Relaxed crystal structures

RbEr(SO4)2 (R32), relaxed in r2SCAN:
{"group": "R32", "cell": {"a": 5.012, "c": 25.443}, "sites": [["Rb", "3a", 0, 0, 0], ["Er", "3b", 0, 0, 0.5], ["S", "6c", 0, 0, 0.2424], ["O", "6c", 0, 0, 0.2992], ["O", "18f", 0.0427, 0.6381, 0.8884]]}

Er2O2(SO4) (I-42m), relaxed in r2SCAN:
{"group": "I-42m", "cell": {"a": 3.954, "c": 14.105}, "sites": [["Er", "4e", 0, 0, 0.3233], ["S", "2a", 0, 0, 0], ["O", "4d", 0, 0.5, 0.25], ["O", "8i", 0.2112, 0.2112, 0.0619]]}
